Relaxed surfaces of AlGe2Se (P-3m1)

Miller indices refer to the conventional cell with roughly a = 3.9 Å, c = 14.5 Å. A slab's termination, or an adsorbate's site, needn't be the most stable one. Unless it was free, the lattice is the bulk crystal's, which may come from another functional.

A (0001) slab (2 Al, 4 Ge and 2 Se atoms), relaxed in r2SCAN+rVV10:
8
Lattice="3.9 0 0 -1.95 3.3775 0 0 0 25.0824" pbc="T T F"
Se 0 2.252 6.96
Al 1.95 1.126 8.011
Ge 1.95 1.126 10.458
Ge 0 0 11.323
Ge 0 0 13.759
Ge 0 2.252 14.624
Al 0 2.252 17.071
Se 1.95 1.126 18.122
